Relaxed surfaces of Y3Ni8Ge8 (I4/mmm)

Miller indices refer to the conventional cell with roughly a = 4.1 Å, c = 34.3 Å. A slab's termination, or an adsorbate's site, needn't be the most stable one. Unless it was free, the lattice is the bulk crystal's, which may come from another functional.

A (001) slab (8 Ge, 8 Ni and 3 Y atoms), relaxed in r2SCAN with the first 9 atoms held:
19
Lattice="4.0504 0 0 0 4.0504 0 0 0 31.5435" pbc="T T F"
Y 2.025 2.025 12.418
Ni 0 0 13.683
Ge 2.025 0 14.873
Ge 0 2.025 14.873
Ni 2.025 2.025 16.347
Ni 0 0 16.457
Ge 2.025 0 17.93
Ge 0 2.025 17.93
Ni 2.025 2.025 19.12
Y 0 0 8.068
Ge 2.025 2.025 8.765
Ni 2.025 0 10.076
Ni 0 2.025 10.076
Ge 0 0 11.365
Y 0 0 20.305
Ge 2.025 2.025 21.469
Ni 2.025 0 22.687
Ni 0 2.025 22.687
Ge 0 0 23.776

A (1 0 11) slab (40 Ge, 40 Ni and 15 Y atoms), relaxed in r2SCAN with the first 29 atoms held:
95
Lattice="4.0504 0 0 -2.0252 28.3308 0 0 0 26.6594" pbc="T T F"
Ni 0 9.817 11.41
Ge 0 12.388 11.404
Ni 2.025 20.122 11.414
Ge 0 7.314 11.502
Ni 0 27.91 11.492
Ni 2.025 8.293 12.747
Ge 2.025 10.795 12.655
Ni 0 18.53 12.665
Ni 2.025 26.318 12.743
Ge 2.025 5.722 12.753
Ge 0 16.167 12.935
Ni 2.025 3.394 13.069
Ge 2.025 23.998 13.069
Y 0 1.02 13.325
Y 2.025 13.905 13.334
Y 0 21.628 13.33
Ni 0 11.53 13.59
Ge 2.025 19.257 13.59
Ge 0 27.089 13.724
Ni 0 6.632 13.912
Ge 0 9.203 13.906
Ni 2.025 16.938 13.916
Ge 0 4.129 14.005
Ni 0 24.725 13.994
Ni 2.025 5.108 15.25
Ge 2.025 7.61 15.157
Ni 0 15.345 15.168
Ni 2.025 23.133 15.245
Ge 2.025 2.537 15.256
Ge 2.025 12.461 7.494
Ge 2.025 17.221 7.656
Ge 0 22.453 8.019
Ge 0 1.959 8.085
Ni 0 4.283 8.098
Ni 2.025 9.985 8.135
Ni 2.025 14.75 8.057
Ni 0 24.754 8.087
Ge 0 10.894 8.264
Ge 2.025 25.765 8.306
Y 2.025 20.203 8.426
Ni 0 17.981 8.534
Y 0 28.068 8.522
Ge 2.025 5.244 8.631
Y 0 7.595 8.555
Ge 0 15.662 8.777
Ni 2.025 23.355 8.839
Ni 2.025 2.815 8.921
Ni 0 13.157 8.985
Ge 2.025 9.076 10.218
Ge 2.025 13.956 10.249
Ni 0 21.664 10.243
Ni 0 1.141 10.299
Ni 2.025 11.551 10.317
Ge 0 19.313 10.429
Ni 2.025 6.671 10.537
Ge 2.025 27.132 10.55
Y 0 4.229 10.819
Y 2.025 17.042 10.826
Y 0 24.824 10.833
Ni 0 14.764 11.049
Ge 2.025 22.453 11.045
Ge 2.025 1.956 11.197
Ge 0 12.968 15.463
Ni 2.025 0.16 15.61
Ge 2.025 20.802 15.615
Y 2.025 10.696 15.841
Y 0 18.432 15.826
Y 2.025 26.214 15.833
Ni 0 8.254 16.122
Ge 2.025 16.123 16.11
Ge 0 23.943 16.23
Ni 0 3.374 16.342
Ge 0 0.968 16.411
Ge 0 5.849 16.442
Ni 2.025 13.783 16.361
Ni 0 21.592 16.417
Ni 2.025 1.767 17.674
Ni 0 12.109 17.738
Ni 2.025 19.9 17.821
Ge 0 27.593 17.882
Ge 0 9.68 18.028
Y 2.025 7.33 18.104
Y 0 15.188 18.137
Ni 0 25.274 18.126
Y 2.025 23.053 18.233
Ge 2.025 4.031 18.395
Ge 2.025 17.491 18.353
Ni 0 4.939 18.525
Ni 0 0.174 18.602
Ni 2.025 10.641 18.561
Ge 2.025 12.965 18.575
Ni 0 18.502 18.573
Ge 0 20.803 18.641
Ge 2.025 26.034 19.004
Ge 0 2.464 19.165

A (101) slab (24 Ge, 24 Ni and 9 Y atoms), relaxed in r2SCAN with the first 21 atoms held:
57
Lattice="4.0504 0 0 -2.0252 17.62 0 0 0 27.0906" pbc="T T F"
Ni 0 14.734 11.394
Y 2.025 17.155 11.674
Ni 2.025 1.955 11.954
Ge 0 3.194 12.097
Ni 0 5.528 12.367
Ge 2.025 6.71 12.504
Ni 0 8.283 12.686
Ge 2.025 9.746 12.855
Y 0 12.186 13.137
Ni 2.025 14.502 13.405
Ge 0 15.67 13.541
Ge 2.025 0.553 13.83
Ni 0 1.722 13.965
Y 2.025 4.038 14.233
Ge 0 6.477 14.516
Ni 2.025 7.941 14.685
Ge 0 9.514 14.867
Ni 2.025 10.695 15.004
Ge 2.025 13.029 15.274
Ni 0 14.269 15.417
Y 2.025 16.689 15.697
Y 0 0.244 7.926
Ge 0 3.612 8.009
Ni 2.025 2.475 8.249
Ge 2.025 7.338 8.209
Ni 0 6.032 8.315
Ge 2.025 10.112 8.595
Ni 0 8.632 8.807
Ge 0 15.941 9.112
Y 0 12.523 9.313
Ni 2.025 15.036 9.68
Ge 2.025 0.905 9.914
Ni 0 2.168 9.966
Y 2.025 4.555 10.154
Ge 0 6.903 10.454
Ni 2.025 8.367 10.642
Ge 0 9.924 10.791
Ni 2.025 11.1 10.911
Ge 2.025 13.421 11.31
Ni 2.025 1.515 16.006
Ge 0 2.82 16.035
Ni 0 5.121 16.45
Ge 2.025 6.282 16.564
Ni 0 7.841 16.72
Ge 2.025 9.257 16.899
Y 0 11.574 17.164
Ni 2.025 14.063 17.404
Ge 0 15.314 17.559
Ni 0 1.251 17.68
Ge 2.025 0.251 18.039
Y 2.025 3.708 18.086
Ni 2.025 7.5 18.585
Ge 0 6.052 18.783
Ni 2.025 10.075 19.041
Ni 0 13.52 18.987
Ge 0 8.79 19.164
Ge 2.025 12.448 19.221

A (118) slab (40 Ge, 40 Ni and 15 Y atoms), relaxed in r2SCAN with the first 29 atoms held:
95
Lattice="5.7281 0 0 2.864 20.9191 0 0 0 26.7012" pbc="T T F"
Ge 5.728 3.72 11.333
Ge 4.296 16.768 11.315
Ge 7.16 16.768 11.315
Ge 5.728 9.425 11.644
Ni 5.728 14.988 11.862
Ni 2.864 0.186 12.443
Ge 2.864 5.749 12.661
Ge 2.864 11.454 12.972
Ge 4.296 19.326 12.989
Ge 7.16 19.326 12.989
Y 5.728 1.245 13.136
Ni 1.432 3.98 13.215
Ni 4.296 3.98 13.215
Ni 2.864 17.216 13.32
Y 5.728 6.803 13.351
Ni 5.728 17.308 13.381
Ni 1.432 9.626 13.487
Ni 4.296 9.626 13.487
Y 5.728 12.361 13.565
Ge 2.864 2.152 13.729
Ge 4.296 15.199 13.712
Ge 7.16 15.199 13.712
Ge 2.864 7.857 14.041
Ni 2.864 13.42 14.258
Ni 2.864 19.537 14.839
Ge 5.728 4.18 15.057
Ge 5.728 9.885 15.368
Ge 4.296 17.757 15.386
Ge 7.16 17.757 15.386
Ge 2.864 8.768 7.787
Ni 2.864 3.036 7.889
Ge 1.32 1.334 8.018
Ge 4.408 1.334 8.018
Ge 2.864 14.577 8.31
Y 5.728 4.181 8.444
Ni 1.588 7.06 8.655
Ni 4.14 7.06 8.655
Y 5.728 9.881 8.675
Ge 4.377 18.405 8.708
Ge 7.08 18.405 8.708
Ge 2.864 5.124 8.842
Ni 2.864 20.303 8.76
Ni 5.728 20.45 8.779
Ni 4.171 12.778 8.907
Ni 7.285 12.778 8.907
Y 5.728 15.535 8.922
Ge 2.864 10.868 9.152
Ni 2.864 16.658 9.352
Ni 5.728 1.746 10.075
Ge 5.728 7.263 10.281
Ge 5.728 13.003 10.595
Ge 4.272 20.882 10.62
Ge 7.184 20.882 10.62
Y 2.864 2.726 10.721
Ni 1.468 5.499 10.794
Ni 4.26 5.499 10.794
Y 2.864 8.372 11
Ni 2.864 18.804 10.996
Ni 5.728 18.756 10.997
Ni 4.269 11.174 11.071
Ni 7.187 11.174 11.071
Y 2.864 13.936 11.257
Y 5.728 20.589 15.445
Ni 1.459 2.432 15.63
Ni 4.269 2.432 15.63
Y 2.864 5.234 15.701
Ni 5.728 15.721 15.705
Ni 2.864 15.769 15.704
Ni 1.468 8.107 15.907
Ni 4.26 8.107 15.907
Y 2.864 10.88 15.98
Ge 5.728 0.603 16.106
Ge 4.32 13.643 16.081
Ge 7.136 13.643 16.081
Ge 5.728 6.343 16.421
Ni 5.728 11.859 16.626
Ni 5.728 17.867 17.349
Ge 2.864 2.738 17.549
Ni 1.557 0.827 17.794
Ni 4.171 0.827 17.794
Y 2.864 18.989 17.78
Ge 2.864 8.482 17.859
Ni 2.864 14.074 17.922
Ni 5.728 14.221 17.941
Y 5.728 3.725 18.026
Ni 1.588 6.545 18.046
Ni 4.14 6.545 18.046
Ge 4.216 16.12 17.993
Ge 7.241 16.12 17.993
Y 5.728 9.425 18.257
Ge 5.728 19.948 18.391
Ge 4.408 12.271 18.684
Ge 7.048 12.271 18.684
Ni 2.864 10.57 18.812
Ge 2.864 4.838 18.914

A (107) slab (32 Ge, 32 Ni and 12 Y atoms), relaxed in r2SCAN with the first 28 atoms held:
76
Lattice="4.0504 0 0 -2.0252 22.5241 0 0 0 27.9708" pbc="T T F"
Ni 0 6.844 11.659
Ni 2.025 10.188 11.762
Ge 0 4.338 12.237
Y 2.025 17.426 12.412
Ni 2.025 20.593 12.371
Ni 2.025 14.258 12.452
Ge 2.025 7.989 12.587
Ni 0 2.139 13.062
Ni 2.025 5.483 13.164
Ge 2.025 12.013 13.24
Ge 0 15.172 13.192
Ge 2.025 3.064 13.81
Y 0 22.405 13.839
Ni 0 19.319 13.945
Ni 0 12.983 14.026
Y 0 9.897 14.132
Ge 0 6.714 14.161
Ge 2.025 20.288 14.73
Ni 0 4.294 14.807
Ge 0 17.13 14.778
Ni 2.025 7.638 14.909
Ge 0 1.789 15.384
Ni 2.025 18.044 15.519
Ni 2.025 11.708 15.6
Y 2.025 14.876 15.559
Ge 2.025 5.439 15.734
Ni 2.025 22.114 16.209
Ni 2.025 2.934 16.311
Ge 0 11.784 7.864
Ni 2.025 1.764 8.151
Y 0 14.81 8.151
Ge 0 2.84 8.491
Ge 0 22.021 8.48
Ni 2.025 12.789 8.559
Ni 0 9.466 8.81
Ge 0 7.067 8.912
Ni 0 0.497 9.22
Ge 2.025 10.551 9.3
Y 2.025 19.988 9.411
Ni 2.025 16.678 9.576
Ge 0 17.746 9.671
Ni 0 4.757 9.879
Ni 2.025 8.182 10.065
Ge 2.025 14.445 10.171
Ge 2.025 5.789 10.347
Y 2.025 2.538 10.725
Ni 0 21.864 10.825
Ni 0 15.592 10.852
Y 0 12.348 11.017
Ge 0 9.215 11.123
Ge 0 0.322 11.582
Ge 0 19.633 11.619
Ge 2.025 9.456 16.389
Ge 0 12.669 16.352
Ge 2.025 0.563 16.848
Y 0 19.954 16.954
Ni 0 10.438 17.146
Ni 0 16.71 17.118
Y 0 7.24 17.246
Ge 0 3.989 17.624
Ge 2.025 17.857 17.8
Ni 0 1.596 17.906
Ni 2.025 5.021 18.091
Ge 0 14.556 18.3
Ni 2.025 15.624 18.394
Y 2.025 12.314 18.559
Ge 2.025 21.751 18.671
Ni 2.025 9.281 18.75
Ge 2.025 2.711 19.058
Ni 2.025 0.312 19.161
Ni 2.025 19.513 19.412
Ge 2.025 6.938 19.48
Ge 0 10.281 19.491
Ni 0 8.014 19.82
Y 0 17.492 19.82
Ge 0 20.518 20.107

A (105) slab (24 Ge, 24 Ni and 9 Y atoms), relaxed in r2SCAN with the first 23 atoms held:
57
Lattice="4.0504 0 0 -2.0252 20.2213 0 0 0 26.8838" pbc="T T F"
Ge 2.025 8.898 11.578
Ge 2.025 12.976 11.597
Ge 0 1.161 11.781
Ge 0 5.238 11.8
Ni 0 14.056 12.222
Ge 0 18.269 12.32
Ni 2.025 6.513 12.538
Y 0 11.024 12.807
Ni 2.025 19.288 12.909
Ni 0 3.194 12.957
Ge 0 7.884 13.331
Y 2.025 16.165 13.442
Ge 2.025 4.224 13.553
Ni 2.025 8.914 13.927
Ni 2.025 13.042 13.975
Y 2.025 1.085 14.076
Ni 0 5.595 14.346
Ge 0 14.06 14.564
Ni 0 18.274 14.662
Ge 2.025 6.87 15.084
Ge 2.025 10.948 15.103
Ge 0 3.21 15.306
Ge 2.025 19.354 15.287
Ni 2.026 2.056 8.156
Ge 0 7.51 8.218
Ge 0.001 3.165 8.332
Ge 0.001 20.091 8.829
Ni 2.025 8.655 9.272
Ni 0.001 0.975 9.411
Ni -0.001 5.24 9.448
Ge 0 9.969 9.536
Y -0.001 13.081 9.591
Ge 2.025 6.34 9.656
Y 2.025 18.248 10.079
Ni 2.025 10.997 10.268
Y 2.026 3.218 10.586
Ni 2.025 15.068 10.714
Ge 0 16.105 10.714
Ni 0 7.584 10.906
Ni 2.025 0.1 11.168
Ni 0 12.008 15.716
Ni 2.025 4.524 15.977
Ge 0 16.224 16.17
Ni 2.026 17.262 16.17
Y 0 8.89 16.297
Ni 0 1.112 16.616
Y 2.025 14.081 16.805
Ge 0.001 5.769 17.227
Ge 2.025 2.139 17.348
Y 0.001 19.248 17.293
Ni 2.026 6.869 17.436
Ni 2.025 11.133 17.473
Ni 0 3.453 17.612
Ge -0.001 12.238 18.055
Ge 2.025 8.944 18.552
Ge 2.025 4.598 18.666
Ni 0 10.052 18.728

A (103) slab (24 Ge, 24 Ni and 9 Y atoms), relaxed in r2SCAN with the first 21 atoms held:
57
Lattice="4.0504 0 0 -2.0252 18.5277 0 0 0 26.4295" pbc="T T F"
Y 2.025 15.871 11.127
Y 0 10.703 11.476
Ge 0 4.831 11.582
Ni 0 18.173 11.926
Ni 2.025 6.223 12.065
Ni 2.025 12.906 12.241
Ge 0 0.824 12.335
Ge 0 7.719 12.584
Ge 0 14.017 12.627
Ni 2.025 8.843 12.975
Ni 0 3.043 13.105
Ge 2.025 4.167 13.495
Ge 0 16.397 13.453
Ge 2.025 11.063 13.745
Ni 2.025 17.509 13.839
Ni 0 5.663 14.015
Ni 0 12.242 14.154
Ge 2.025 7.055 14.498
Y 2.025 1.184 14.603
Y 2.025 14.543 14.953
Y 0 9.375 15.303
Ge -0.001 6.409 7.652
Y 0 12.133 7.939
Ni 2.026 7.711 8.439
Ge 0 9.054 8.431
Ni 2.025 1.103 8.583
Ge 0 2.193 8.553
Ge 0 15.258 8.575
Ni 2.025 14.17 8.714
Ni 2.026 10.193 8.964
Ni -0.001 4.435 9.265
Ge 2.024 5.554 9.355
Ge 0 17.598 9.614
Ni 0 0.251 10.034
Ge 2.025 12.285 10.015
Ni -0.001 7.015 10.267
Ni 0 13.584 10.31
Ge 2.025 8.438 10.655
Y 2.025 2.637 10.77
Ge 0.001 3.474 15.406
Ni 2.025 4.933 15.823
Ni 0 16.775 15.823
Ni 2.026 11.619 16.044
Ge 2.025 18.088 16.088
Ge 0.001 12.826 16.371
Ge 0 6.415 16.752
Ni 2.025 7.54 16.83
Ni 0 1.71 17.089
Ni 2.025 16.175 17.408
Ge 2.025 2.873 17.616
Ni -0.001 4.218 17.6
Ge 2.026 9.786 17.664
Ni 0.001 10.943 17.663
Ge 0 15.118 17.74
Y 0 18.324 18.119
Ge 2.025 5.529 18.427
Y 2.026 12.98 18.479

A (100) slab (48 Ge, 48 Ni and 18 Y atoms), relaxed in r2SCAN with the first 38 atoms held:
114
Lattice="4.0504 0 0 0 35.0066 0 0 0 25.4259" pbc="T T F"
Ge 2.025 1.26 11.7
Ni 0 2.436 11.7
Y 2.025 4.768 11.7
Ge 0 7.223 11.7
Ni 2.025 8.697 11.7
Ge 0 10.28 11.7
Ni 2.025 11.47 11.7
Ge 2.025 13.819 11.7
Ni 0 15.067 11.7
Y 2.025 17.503 11.7
Ni 0 19.94 11.7
Ge 2.025 21.187 11.7
Ni 2.025 23.537 11.7
Ge 0 24.726 11.7
Ni 2.025 26.31 11.7
Ge 0 27.783 11.7
Y 2.025 30.239 11.7
Ni 0 32.57 11.7
Ge 2.025 33.747 11.7
Y 0 0 13.726
Ni 2.025 2.436 13.726
Ge 0 3.684 13.726
Ni 0 6.033 13.726
Ge 2.025 7.223 13.726
Ni 0 8.807 13.726
Ge 2.025 10.28 13.726
Y 0 12.735 13.726
Ni 2.025 15.067 13.726
Ge 0 16.243 13.726
Ge 0 18.763 13.726
Ni 2.025 19.94 13.726
Y 0 22.271 13.726
Ge 2.025 24.726 13.726
Ni 0 26.2 13.726
Ge 2.025 27.783 13.726
Ni 0 28.973 13.726
Ge 0 31.322 13.726
Ni 2.025 32.57 13.726
Ge 0 7.332 7.42
Ge 0 10.12 7.356
Ge 0 24.886 7.356
Ge 0 27.674 7.42
Ge 2.025 1.382 7.517
Ge 2.025 33.624 7.517
Ni 2.025 11.387 7.598
Ge 2.025 13.827 7.575
Ge 2.025 21.18 7.575
Ni 2.025 23.619 7.598
Y 2.025 4.911 7.842
Ni 2.025 8.75 7.801
Ni 2.025 26.256 7.801
Y 2.025 30.096 7.842
Ni 0 2.358 7.946
Ni 0 14.93 7.881
Y 2.025 17.503 7.858
Ni 0 20.077 7.881
Ni 0 32.648 7.946
Y 0 0 9.607
Ni 2.025 2.455 9.649
Ni 0 6.105 9.616
Ge 2.025 10.312 9.637
Y 0 12.676 9.591
Y 0 22.33 9.591
Ge 2.025 24.694 9.637
Ni 0 28.901 9.616
Ni 2.025 32.551 9.649
Ge 2.025 7.281 9.652
Ni 0 8.851 9.656
Ni 2.025 15.046 9.663
Ge 0 16.249 9.722
Ge 0 18.758 9.722
Ni 2.025 19.96 9.663
Ni 0 26.156 9.656
Ge 2.025 27.725 9.652
Ge 0 3.76 9.751
Ge 0 31.246 9.751
Ge 2.025 1.255 15.704
Ge 2.025 13.743 15.675
Ge 2.025 21.264 15.675
Ge 2.025 33.752 15.704
Ni 0 2.457 15.763
Y 2.025 4.827 15.835
Ge 0 7.191 15.789
Ni 2.025 8.652 15.77
Ge 0 10.222 15.774
Ni 2.025 11.398 15.81
Ni 0 15.048 15.777
Y 2.025 17.503 15.819
Ni 0 19.959 15.777
Ni 2.025 23.609 15.81
Ge 0 24.785 15.774
Ni 2.025 26.354 15.77
Ge 0 27.816 15.789
Y 2.025 30.18 15.835
Ni 0 32.55 15.763
Ni 2.025 2.573 17.545
Ni 2.025 15.145 17.48
Ni 2.025 19.861 17.48
Ni 2.025 32.433 17.545
Y 0 0 17.568
Ni 0 8.753 17.625
Y 0 12.593 17.584
Y 0 22.414 17.584
Ni 0 26.254 17.625
Ni 0 6.116 17.827
Ni 0 28.891 17.827
Ge 0 3.677 17.851
Ge 0 16.121 17.909
Ge 0 18.886 17.909
Ge 0 31.33 17.851
Ge 2.025 10.171 18.006
Ge 2.025 24.836 18.006
Ge 2.025 7.383 18.07
Ge 2.025 27.624 18.07

A (116) slab (32 Ge, 32 Ni and 12 Y atoms), relaxed in r2SCAN:
76
Lattice="5.7281 0 0 0 19.4985 0 0 0 25.6325" pbc="T T F"
Ge 1.578 2.081 8.29
Ge 4.15 2.081 8.29
Ni 0 3.809 8.318
Ge 0 12.156 8.29
Ge 0 17.673 8.274
Y 2.864 18.696 8.694
Ni 0 6.622 8.833
Ni 0 0.362 8.929
Ge 1.675 5.149 8.999
Ge 4.053 5.149 8.999
Y 2.864 13.298 9.142
Ni 1.356 16.051 9.169
Ni 4.372 16.051 9.169
Y 2.864 7.93 9.345
Ni 1.269 10.553 9.36
Ni 4.459 10.553 9.36
Ge 0 14.255 9.663
Ge 0 8.673 9.787
Ni 0 2.514 10.425
Ni 2.864 2.523 10.445
Ge 1.403 0.687 10.845
Ge 4.325 0.687 10.845
Ge 2.864 16.503 10.861
Ge 2.864 10.816 10.962
Ni 2.864 5.223 11.103
Y 0 17.505 11.381
Ni 1.394 14.759 11.535
Ni 4.334 14.759 11.535
Y 0 11.953 11.616
Y 0 6.32 11.662
Ni 1.425 9.095 11.689
Ni 4.303 9.095 11.689
Ni 2.864 18.668 11.792
Ge 1.408 3.616 11.976
Ge 4.32 3.616 11.976
Ge 2.864 13.041 12.143
Ge 2.864 7.289 12.245
Ni 0 1.307 12.739
Ni 2.864 1.785 12.893
Ge 0 15.301 13.387
Ge 0 9.549 13.49
Ge 1.456 18.974 13.656
Ge 4.273 18.974 13.656
Ni 0 3.922 13.841
Ni 1.439 13.495 13.943
Ni 4.289 13.495 13.943
Y 2.864 10.637 14.016
Y 2.864 16.27 13.97
Ni 1.47 7.831 14.098
Ni 4.258 7.831 14.098
Y 2.864 5.086 14.252
Ni 0 17.367 14.529
Ge 0 11.774 14.671
Ge 1.461 2.405 14.788
Ge 4.267 2.405 14.788
Ge 0 6.087 14.771
Ni 0 0.569 15.188
Ni 2.864 0.577 15.208
Ge 2.864 13.917 15.845
Ge 2.864 8.335 15.97
Ni 1.595 12.037 16.272
Ni 4.133 12.037 16.272
Y 0 14.66 16.287
Ni 1.508 6.539 16.463
Ni 4.22 6.539 16.463
Y 0 9.292 16.491
Ge 1.189 17.441 16.634
Ge 4.539 17.441 16.634
Ni 2.864 2.73 16.703
Ni 2.864 15.968 16.799
Y 0 3.894 16.938
Ge 1.286 1.01 17.343
Ge 4.442 1.01 17.343
Ge 2.864 10.434 17.342
Ni 2.864 18.781 17.315
Ge 2.864 4.917 17.358

A (102) slab (48 Ge, 48 Ni and 18 Y atoms), relaxed in r2SCAN with the first 47 atoms held:
114
Lattice="4.0504 0 0 0 35.9316 0 0 0 28.5578" pbc="T T F"
Ni 2.025 13.766 12.122
Ni 2.025 22.474 12.058
Ni 2.025 31.732 12.122
Ge 0 5.667 12.326
Ge 0 23.633 12.326
Ge 0 14.912 12.387
Ni 2.025 7.103 12.659
Ni 2.025 25.176 12.683
Y 0 34.105 12.671
Ge 0 8.646 13.016
Ge 0 17.367 12.955
Ge 0 26.612 13.016
Ni 2.025 0.547 13.22
Ni 2.025 18.513 13.22
Ni 2.025 9.805 13.284
Ge 0 1.763 13.502
Y 2.025 29.004 13.569
Y 0 20.785 13.746
Ge 2.025 12.094 13.813
Ni 0 4.052 14.031
Ni 0 13.309 14.095
Ni 0 31.275 14.095
Ge 2.025 5.211 14.299
Ge 2.025 23.177 14.299
Ge 2.025 32.421 14.36
Y 2.025 15.683 14.644
Ni 0 24.612 14.632
Ni 0 6.754 14.656
Ge 2.025 34.876 14.928
Ge 2.025 8.189 14.989
Ge 2.025 26.155 14.989
Ni 0 0.091 15.193
Ni 0 18.057 15.193
Ni 0 27.314 15.257
Y 0 10.581 15.542
Ge 2.025 19.272 15.475
Y 2.025 2.362 15.719
Ge 0 29.603 15.787
Ni 2.025 21.561 16.004
Ni 2.025 12.853 16.068
Ni 2.025 30.819 16.068
Ge 0 4.754 16.273
Ge 0 13.999 16.333
Ge 0 22.72 16.273
Ni 2.025 6.19 16.605
Ni 2.025 24.263 16.63
Y 0 33.192 16.617
Y 0 12.503 7.954
Ge 0 6.758 8.241
Ge 0 15.734 8.29
Ni 2.025 14.645 8.504
Ge 0 9.476 8.753
Ni 2.025 8.138 8.913
Ge 0 18.386 8.88
Y 0 35.235 9.02
Ni 2.025 10.671 9.164
Ge 0 2.606 9.465
Ni 2.025 19.25 9.524
Ni 2.025 1.453 9.593
Y 2.025 29.959 9.937
Ni 0 4.936 10.047
Ge 2.025 6.056 9.987
Ge 2.025 12.872 9.987
Y 0 21.752 10.018
Ge 2.025 33.199 10.007
Ni 0 14.207 10.151
Ge 2.025 24.18 10.168
Ni 0 32.184 10.44
Y 2.025 16.592 10.646
Ni 0 7.642 10.783
Ge 2.025 26.956 10.775
Ni 0 25.484 10.863
Ge 2.025 9.099 11.029
Ni 0 28.142 11.147
Ge 2.025 35.657 11.081
Ni 0 18.965 11.201
Ni 0 0.966 11.275
Y 0 11.403 11.624
Ge 2.025 20.198 11.608
Y 2.025 3.333 11.716
Ge 0 30.404 11.919
Ge 0 16.444 16.83
Ge 0 25.625 17.028
Ni 2.025 17.595 17.152
Ni 2.025 35.569 17.182
Ge 0 0.965 17.339
Ge 0 7.797 17.32
Ni 2.025 8.891 17.253
Y 2.025 27.94 17.543
Ni 0 12.321 17.821
Y 0 19.893 17.787
Ge 2.025 11.195 17.857
Ni 0 30.422 18.006
Ni 0 3.176 18.139
Ge 2.025 22.24 18.228
Ge 2.025 31.645 18.301
Ni 0 5.713 18.398
Y 2.025 14.85 18.426
Ge 2.025 4.373 18.547
Ni 0 23.646 18.532
Ni 0 35.159 18.83
Ni 0 17.274 18.928
Ge 2.025 7.095 19.09
Ge 2.025 34.092 19.087
Ni 0 26.343 19.251
Y 2.025 1.357 19.375
Ge 2.025 18.265 19.468
Ge 2.025 25.281 19.483
Ni 2.025 29.732 19.533
Ge 0 28.654 19.693
Ni 2.025 20.623 19.944
Ni 2.025 23.12 20.361
Ge 0 21.804 20.505
Ge 0 24.484 21.095

A (103) slab (48 Ge, 48 Ni and 18 Y atoms), relaxed in r2SCAN with the first 40 atoms held:
114
Lattice="4.0504 0 0 0 37.0555 0 0 0 26.7793" pbc="T T F"
Y 2.025 17.2 11.476
Y 0 35.727 11.476
Y 0 12.031 11.826
Y 2.025 30.559 11.826
Ge 0 6.16 11.932
Ge 2.025 24.687 11.932
Ni 2.025 0.973 12.275
Ni 0 19.501 12.275
Ni 2.025 7.552 12.415
Ni 0 26.079 12.415
Ni 2.025 14.234 12.591
Ni 0 32.762 12.591
Ge 0 2.152 12.685
Ge 2.025 20.68 12.685
Ge 0 9.048 12.934
Ge 2.025 27.575 12.934
Ge 0 15.345 12.977
Ge 2.025 33.873 12.977
Ni 2.025 10.171 13.324
Ni 0 28.699 13.324
Ni 0 4.372 13.455
Ni 2.025 22.899 13.455
Ge 2.025 5.496 13.845
Ge 0 17.726 13.803
Ge 0 24.023 13.845
Ge 2.025 36.253 13.803
Ge 2.025 12.391 14.095
Ge 0 30.919 14.095
Ni 0 0.309 14.189
Ni 2.025 18.837 14.189
Ni 0 6.992 14.364
Ni 2.025 25.519 14.364
Ni 0 13.57 14.504
Ni 2.025 32.097 14.504
Ge 2.025 8.384 14.847
Ge 0 26.911 14.847
Y 2.025 2.512 14.953
Y 0 21.04 14.953
Y 2.025 15.871 15.303
Y 0 34.399 15.303
Y 0 0.245 7.95
Ge 0 7.703 7.994
Ge 2.025 26.269 7.994
Y 0 13.432 8.298
Y 2.025 31.984 8.302
Ge 2.025 35.171 8.686
Ni 2.025 2.284 8.768
Ge 0 3.441 8.757
Ni 2.025 8.993 8.814
Ge 0 10.345 8.795
Ni 0 27.589 8.797
Ge 2.025 28.923 8.8
Ge 0 16.576 8.93
Ni 0 20.961 8.937
Ge 2.025 22.054 8.905
Ni 0 34.116 9.02
Ni 2.025 15.486 9.066
Ni 2.025 11.492 9.327
Ni 0 30.072 9.327
Ni 0 5.691 9.585
Ni 2.025 24.298 9.618
Ge 2.025 6.814 9.682
Ge 0 25.422 9.693
Ge 0 18.926 9.963
Ge 2.025 0.401 10.06
Ge 0 32.202 10.342
Ni 0 1.615 10.383
Ge 2.025 13.601 10.365
Ni 2.025 20.105 10.385
Ni 0 8.289 10.607
Ni 2.025 26.879 10.611
Ni 2.025 33.514 10.606
Ni 0 14.902 10.66
Ge 2.025 9.738 11.014
Ge 0 28.303 11.013
Y 2.025 3.911 11.085
Y 0 22.499 11.121
Y 0 10.632 15.694
Y 2.025 29.1 15.659
Ge 0 4.806 15.766
Ge 2.025 23.296 15.767
Ni 2.025 36.697 16.12
Ni 2.025 6.255 16.172
Ni 0 18.084 16.173
Ni 0 24.719 16.168
Ge 0 0.942 16.414
Ni 2.025 12.928 16.396
Ge 2.025 19.397 16.437
Ni 0 31.494 16.394
Ge 0 14.142 16.719
Ge 2.025 32.672 16.816
Ge 0 7.729 17.097
Ge 2.025 26.176 17.087
Ni 2.025 8.852 17.194
Ni 0 27.3 17.161
Ni 0 3.051 17.452
Ni 2.025 21.527 17.452
Ni 0 36.112 17.713
Ni 2.025 17.483 17.759
Ni 2.025 30.638 17.842
Ge 2.025 35.022 17.849
Ge 0 29.545 17.874
Ge 2.025 4.199 17.984
Ni 0 5.55 17.965
Ge 2.025 11.102 18.022
Ni 0 12.259 18.011
Ge 0 22.676 17.979
Ni 2.025 24.009 17.983
Ge 0 16.428 18.093
Y 2.025 1.111 18.482
Y 0 19.615 18.477
Ge 2.025 6.84 18.785
Y 2.025 14.298 18.829
Ge 0 25.329 18.785
